Relaxed surfaces of Sc2PtGe6 (Cmmm)

Miller indices refer to the conventional cell with roughly a = 4.0 Å, b = 21.2 Å, c = 4.0 Å. A slab's termination, or an adsorbate's site, needn't be the most stable one. Unless it was free, the lattice is the bulk crystal's, which may come from another functional.

A (130) slab (24 Ge, 4 Pt and 8 Sc atoms), relaxed in r2SCAN:
36
Lattice="3.9382 0 0 0 12.2346 0 0 0 27.5913" pbc="T T F"
Ge 1.969 7.119 7.545
Ge 1.969 3.341 7.777
Ge 0 11.82 7.901
Sc 0 8.846 8.584
Pt 1.969 0.983 8.7
Sc 0 5.363 8.802
Ge 0 2.568 9.34
Ge 1.969 10.766 9.477
Ge 1.969 7.249 9.99
Ge 1.969 4.855 10.799
Ge 1.969 1.518 11.17
Ge 0 9.866 11.283
Sc 0 7.041 12.007
Pt 1.969 11.324 12.065
Sc 0 3.395 12.235
Ge 0 0.569 12.84
Ge 1.969 8.912 13.01
Ge 1.969 5.455 13.331
Ge 1.969 3.123 14.261
Ge 1.969 11.901 14.581
Ge 0 8.009 14.751
Sc 0 5.183 15.357
Pt 1.969 9.488 15.526
Sc 0 1.536 15.585
Ge 0 10.946 16.308
Ge 1.969 7.06 16.421
Ge 1.969 3.722 16.793
Ge 1.969 1.329 17.601
Ge 1.969 10.046 18.115
Ge 0 6.01 18.252
Sc 0 3.215 18.79
Pt 1.969 7.595 18.891
Sc 0 11.966 19.008
Ge 0 8.993 19.69
Ge 1.969 5.236 19.814
Ge 1.969 1.459 20.046

A (041) slab (24 Ge, 4 Pt and 8 Sc atoms), relaxed in r2SCAN:
36
Lattice="3.8618 0 0 -1.9309 13.348 0 0 0 26.4601" pbc="T T F"
Ge -0.002 0.17 7.513
Ge -0.001 6.038 7.825
Ge -0.003 9.745 7.861
Sc -0.002 3.066 8.046
Pt -0.003 12.154 8.529
Ge 1.929 4.86 8.887
Ge 1.929 1.287 9.045
Sc 1.931 7.828 9.111
Ge 1.928 10.652 9.41
Ge 0 2.531 10.721
Sc -0.001 5.464 10.95
Ge 0 8.588 11.047
Ge 0 12.007 11.062
Pt 1.93 1.189 11.683
Ge 1.93 7.242 12.067
Ge 1.93 3.751 12.214
Sc 1.931 10.256 12.356
Ge 1.93 13.105 12.648
Ge 0.001 4.891 13.812
Sc 0 7.74 14.104
Ge 1.932 0.897 14.246
Ge 0 10.754 14.393
Pt 1.932 3.459 14.777
Ge 1.931 5.989 15.398
Ge 1.931 9.408 15.413
Sc 1.932 12.532 15.51
Ge 0 2.117 15.739
Ge 0.003 7.343 17.05
Sc 0 10.168 17.349
Ge 1.933 3.36 17.415
Ge 0.002 13.135 17.573
Pt 1.934 5.842 17.931
Sc 0.002 1.582 18.414
Ge 1.934 8.251 18.599
Ge 1.932 11.957 18.635
Ge 0.002 4.477 18.947

A (010) slab (6 Ge, 1 Pt and 2 Sc atoms), relaxed in r2SCAN with the first 4 atoms held:
9
Lattice="3.8618 0 0 0 3.9382 0 0 0 23.5453" pbc="T T F"
Ge 1.931 0 10.848
Ge 0 1.969 10.876
Sc 0 0 13.007
Ge 1.931 1.969 13.721
Ge 0 1.969 7.264
Ge 1.931 0 7.548
Pt 1.931 1.969 9.22
Ge 0 1.969 15.555
Sc 1.931 0 15.767

A (151) slab (30 Ge, 5 Pt and 10 Sc atoms), relaxed in r2SCAN:
45
Lattice="5.5157 0 0 1.2439 12.7925 0 0 0 24.6974" pbc="T T F"
Ge 1.215 5.02 7.387
Ge 4.046 5.036 7.412
Ge 1.258 10.307 7.479
Sc 2.531 7.61 7.619
Ge 5.296 8.358 7.742
Ge 1.24 0.821 7.834
Ge 4.122 0.856 7.857
Pt 2.651 2.912 7.875
Sc 3.938 10.993 8.007
Ge 1.261 3.732 9.784
Ge 4.094 3.685 9.771
Sc 5.388 6.254 9.831
Ge 3.98 8.906 9.889
Pt 5.473 1.502 10.104
Ge 2.63 6.763 10.176
Ge 2.564 12.14 10.204
Ge 5.328 12.143 10.167
Sc 1.192 9.53 10.277
Ge 1.379 2.158 12.121
Sc 2.724 4.723 12.111
Ge 4.093 2.179 12.152
Ge 1.282 7.474 12.231
Pt 2.758 0 12.349
Ge 5.478 5.319 12.467
Ge 2.667 10.613 12.545
Sc 4.036 8.069 12.587
Ge 5.381 10.635 12.576
Sc 5.568 3.262 14.42
Ge 1.432 0.649 14.53
Ge 4.195 0.653 14.493
Ge 4.129 6.03 14.522
Pt 1.287 11.291 14.593
Ge 2.78 3.886 14.809
Sc 1.372 6.539 14.867
Ge 2.666 9.108 14.927
Ge 5.499 9.06 14.913
Sc 2.821 1.8 16.69
Pt 4.109 9.88 16.822
Ge 2.637 11.937 16.841
Ge 5.519 11.972 16.864
Ge 1.464 4.434 16.955
Sc 4.228 5.182 17.078
Ge 5.502 2.485 17.218
Ge 2.713 7.756 17.285
Ge 5.545 7.773 17.311

A (131) slab (48 Ge, 8 Pt and 16 Sc atoms), relaxed in r2SCAN:
72
Lattice="5.5157 0 0 2.5958 23.0857 0 0 0 25.197" pbc="T T F"
Pt 5.535 0.691 7.805
Ge 4.089 21.808 8.004
Ge 6.162 9.76 8.09
Ge 6.64 21.867 8.08
Ge 5.432 18.622 8.262
Ge 1.442 7.244 8.393
Ge 2.965 10.787 8.366
Sc 2.598 19.345 8.67
Sc 4.054 8.01 8.839
Ge 3.941 16.783 8.932
Sc 2.631 4.673 9.003
Ge 5.388 5.441 8.962
Sc 6.704 16.034 9.006
Ge 2.731 13.384 9.117
Ge 1.469 2.036 9.224
Ge 4.055 2.082 9.185
Ge 5.383 13.491 9.442
Pt 5.372 23.004 10.116
Pt 6.73 11.454 10.174
Ge 4.008 20.906 10.524
Ge 6.768 20.927 10.589
Ge 2.706 9.479 10.789
Ge 5.403 9.46 10.849
Ge 2.651 17.764 10.971
Ge 4.121 6.277 11.065
Sc 5.388 18.44 11.165
Sc 5.531 3.621 11.293
Sc 1.317 6.971 11.315
Sc 4.056 15.161 11.411
Ge 2.757 4.24 11.655
Ge 6.806 15.739 11.676
Ge 4.227 1.116 11.779
Ge 1.356 1.162 11.796
Ge 2.68 12.667 11.886
Ge 5.403 12.699 11.981
Pt 2.729 22.044 12.459
Pt 4.03 10.609 12.738
Ge 6.872 19.953 13.216
Ge 4.08 19.986 13.311
Ge 2.808 8.404 13.401
Ge 5.453 8.451 13.418
Ge 1.407 5.327 13.542
Ge 5.469 16.913 13.521
Sc 2.704 17.491 13.786
Sc 2.847 2.596 13.882
Sc 4.148 5.945 13.904
Sc 6.887 14.213 14.032
Ge 5.558 3.29 14.132
Ge 4.108 14.889 14.226
Ge 4.277 0.107 14.348
Ge 1.458 0.088 14.408
Ge 5.507 11.726 14.608
Ge 2.752 11.747 14.673
Pt 5.545 21.198 15.023
Pt 1.387 9.649 15.081
Ge 6.892 19.162 15.755
Ge 2.695 7.531 15.973
Ge 5.624 7.485 16.012
Ge 4.029 19.269 16.08
Ge 4.291 4.126 16.235
Sc 1.533 4.894 16.194
Sc 5.572 16.619 16.191
Ge 2.818 15.869 16.265
Sc 5.625 1.557 16.358
Sc 4.161 13.308 16.527
Ge 2.722 2.323 16.804
Ge 3.795 21.866 16.831
Ge 6.843 14.03 16.935
Ge 5.636 10.786 17.117
Ge 6.114 22.893 17.107
Ge 2.67 10.844 17.193
Pt 4.145 8.876 17.392

A (150) slab (24 Ge, 4 Pt and 8 Sc atoms), relaxed in r2SCAN:
36
Lattice="3.9382 0 0 0 14.4686 0 0 0 25.7828" pbc="T T F"
Ge 0 0.088 7.5
Sc 0 11.54 7.755
Ge 1.969 3.807 8.268
Ge 1.969 9.782 8.355
Pt 1.969 1.308 8.594
Ge 1.969 7.357 8.752
Ge 1.969 13.239 8.836
Ge 0 2.69 9.594
Sc 0 5.522 9.726
Sc 0 9.041 10.255
Ge 0 11.967 10.442
Ge 1.969 1.295 11.144
Ge 1.969 7.189 11.279
Pt 1.969 13.214 11.475
Ge 1.969 4.653 11.563
Ge 1.969 10.589 11.72
Ge 0 0.008 12.563
Sc 0 2.886 12.595
Sc 0 6.429 13.188
Ge 0 9.307 13.22
Ge 1.969 13.195 14.063
Ge 1.969 4.662 14.22
Pt 1.969 10.569 14.308
Ge 1.969 2.125 14.504
Ge 1.969 8.02 14.639
Ge 0 11.817 15.341
Sc 0 0.274 15.528
Sc 0 3.793 16.057
Ge 0 6.625 16.189
Ge 1.969 10.544 16.947
Ge 1.969 1.957 17.031
Pt 1.969 8.007 17.189
Ge 1.969 14.002 17.428
Ge 1.969 5.508 17.515
Sc 0 12.243 18.028
Ge 0 9.227 18.283

A (061) slab (48 Ge, 8 Pt and 16 Sc atoms), relaxed in r2SCAN:
72
Lattice="3.8618 0 0 0 31.9823 0 0 0 25.6793" pbc="T T F"
Ge 0 6.12 7.705
Ge 0 11.122 7.84
Pt 0 8.684 7.865
Ge 0 2.429 8.096
Ge 1.931 18.696 8.247
Ge 1.931 12.739 8.666
Ge 0 28.564 8.71
Ge 1.931 7.459 8.844
Sc 0 31.507 8.815
Ge 0 23.381 8.918
Sc 1.931 4.437 8.988
Sc 1.931 15.693 9.006
Sc 0 20.579 9.236
Ge 1.931 1.455 9.347
Ge 1.931 24.903 9.286
Ge 0 17.661 9.451
Pt 1.931 27.296 9.933
Ge 1.931 29.855 10.068
Ge 0 9.195 10.276
Pt 0 11.763 10.391
Ge 0 14.237 10.424
Ge 0 5.684 10.719
Ge 1.931 21.677 10.889
Sc 0 2.554 11.227
Ge 0 26.312 11.274
Sc 1.931 18.566 11.442
Ge 0 31.611 11.525
Ge 1.931 10.546 11.573
Sc 1.931 7.617 11.745
Ge 1.931 15.663 11.695
Sc 0 23.549 11.802
Ge 1.931 4.527 11.971
Ge 0 20.478 12.171
Ge 1.931 27.828 12.5
Pt 1.931 30.369 12.604
Ge 1.931 1.036 12.763
Ge 0 12.045 12.916
Pt 0 14.695 13.076
Ge 0 17.236 13.179
Ge 1.931 24.586 13.508
Ge 0 8.554 13.708
Sc 0 5.464 13.934
Sc 1.931 21.514 13.878
Ge 0 29.401 13.984
Ge 0 2.535 14.106
Ge 1.931 13.453 14.154
Sc 0 26.497 14.237
Ge 1.931 18.752 14.405
Sc 1.931 10.528 14.452
Ge 0 23.387 14.791
Ge 1.931 7.397 14.96
Pt 1.931 1.318 15.288
Ge 1.931 30.827 15.255
Ge 1.931 3.887 15.403
Ge 0 15.208 15.611
Pt 0 17.767 15.746
Ge 1.931 27.402 16.228
Ge 0 11.627 16.333
Ge 0 20.16 16.393
Sc 1.931 24.484 16.443
Sc 0 8.645 16.692
Sc 0 29.37 16.674
Ge 0 5.623 16.835
Ge 1.931 21.683 16.761
Sc 1.931 13.557 16.865
Ge 0 0.343 17.013
Ge 1.931 16.5 16.969
Ge 0 26.368 17.433
Ge 1.931 10.652 17.584
Ge 1.931 1.96 17.839
Pt 1.931 4.398 17.815
Ge 1.931 6.961 17.975
